Relaxed point defects in RuBe2H6 (R-3)

Each is one defect in a periodic cell, named by the atoms that it adds and removes. Nearby atoms may have rearranged, and its site needn't be the most stable one. Unless it was free, the lattice is the bulk crystal's, which may come from another functional.

One Ru vacancy (Be28H84Ru13), relaxed in r2SCAN:
125
Lattice="-8.3169 -7.2026 0 18.713 3.6013 0 -6.2377 -1.2004 9.2756" pbc="T T T"
Be -4.235 -4.771 0.011
Be -0.041 -4.743 0.047
Ru -2.141 -3.631 0.007
Ru 2.06 -3.607 0.033
Be 4.141 -2.395 0.044
Be 10.328 1.209 0.042
Be 6.143 -1.135 0.071
Ru 8.225 0.075 0.074
Ru 12.42 0.087 0.102
Be 14.517 1.218 0.087
Be -2.163 -5.98 0.242
Be 10.315 -1.456 0.22
Ru 3.978 0.03 0.202
Be 2.019 -1.341 0.372
Be -6.311 -5.769 0.651
H 0.63 -1.053 0.765
H -1.346 -2.364 0.883
H 15.314 2.496 0.906
H 2.745 -4.693 1.047
H 5.028 -3.553 0.981
H 7.109 -2.567 0.981
H 13.109 1.278 1.033
H 0.752 -3.737 1.062
H -3.421 -3.441 1.091
H 11.031 -2.385 1.127
H 4.727 -1.201 1.13
H 9.028 -1.091 1.089
H 11.118 0.288 1.133
H 8.871 1.203 1.124
H -3.578 -6.043 1.211
H -1.524 -4.678 1.159
H 2.677 -2.551 1.191
H 6.929 -0.071 1.159
H -5.632 -4.516 1.301
H 2.626 0.026 1.253
H -4.894 -6.035 3.619
H -6.883 -4.889 3.613
H -2.717 -4.897 3.603
H 1.433 -4.89 3.601
H -4.795 -3.595 3.578
H -0.637 -3.575 3.601
H 3.511 -3.569 3.574
H 7.68 -3.567 3.585
H -2.806 -2.439 3.572
H 1.339 -2.43 3.606
H 5.497 -2.421 3.578
H 9.661 -2.43 3.606
H -0.636 -1.286 3.602
H 3.509 -1.273 3.606
H 7.68 -1.283 3.602
H 1.434 0.022 3.619
H 5.594 0.024 3.614
H 9.752 0.026 3.605
H 7.576 1.165 3.608
H 11.728 1.167 3.59
H 13.918 2.305 3.55
Be -4.137 -4.834 4.649
Be -6.217 -3.633 4.635
Be -2.058 -3.633 4.619
Be 2.097 -3.631 4.628
Be 6.258 -3.633 4.589
Ru -4.135 -2.438 4.601
Ru 0.02 -2.43 4.644
Ru 4.178 -2.433 4.621
Ru 8.335 -2.432 4.639
Be -2.059 -1.233 4.628
Be 4.179 -0.033 4.647
Be 8.335 -0.031 4.628
Ru 6.257 1.168 4.65
Ru 10.415 1.172 4.641
Be 12.496 2.368 4.59
Ru -6.22 -6.032 4.651
Be 0.018 -4.831 4.655
Be 2.1 -1.232 4.659
Be 6.256 -1.232 4.658
Be 10.413 -1.231 4.655
Be 0.017 -0.03 4.65
H 4.849 -3.593 5.627
H -5.463 -2.44 5.627
H -3.478 -1.287 5.633
H -9.725 -7.181 5.68
H -7.541 -6.03 5.692
H -3.381 -6.029 5.69
H -5.557 -4.884 5.687
H -1.397 -4.886 5.683
H 2.771 -4.883 5.668
H -3.483 -3.564 5.662
H 0.677 -3.576 5.683
H -1.309 -2.431 5.676
H 2.867 -2.444 5.675
H 7.01 -2.437 5.673
H 0.677 -1.289 5.689
H 4.84 -1.306 5.679
H 8.994 -1.291 5.683
H 2.759 0.026 5.693
H 6.918 0.023 5.689
H 11.08 0.029 5.679
H 9.095 1.172 5.681
H -4.808 -1.139 7.5
H 4.898 -4.594 7.733
H 1.403 -4.774 8.102
H 9.679 -0.222 8.085
H -4.835 -5.92 8.247
H -7.077 -5.024 8.249
H -2.876 -4.672 8.227
H 1.384 -2.192 8.193
H 5.559 -0.07 8.224
H 7.613 1.319 8.177
H -9.065 -6.014 8.34
H -4.981 -3.606 8.329
H -0.667 -3.539 8.272
H -7.003 -2.358 8.304
H 7.459 -1.304 8.288
H 3.288 -0.99 8.312
H 1.292 -0.053 8.326
H -2.992 -2.222 8.419
H -0.968 -1.185 8.409
H -11.243 -7.244 8.474
H 5.37 -2.386 8.535
H 3.392 -3.699 8.692
Be 10.342 1.033 8.754
Be 2.008 -3.399 9.031
Be -2.104 -5.959 9.146
Ru 0.089 -4.775 9.186
Be -6.291 -3.281 9.22
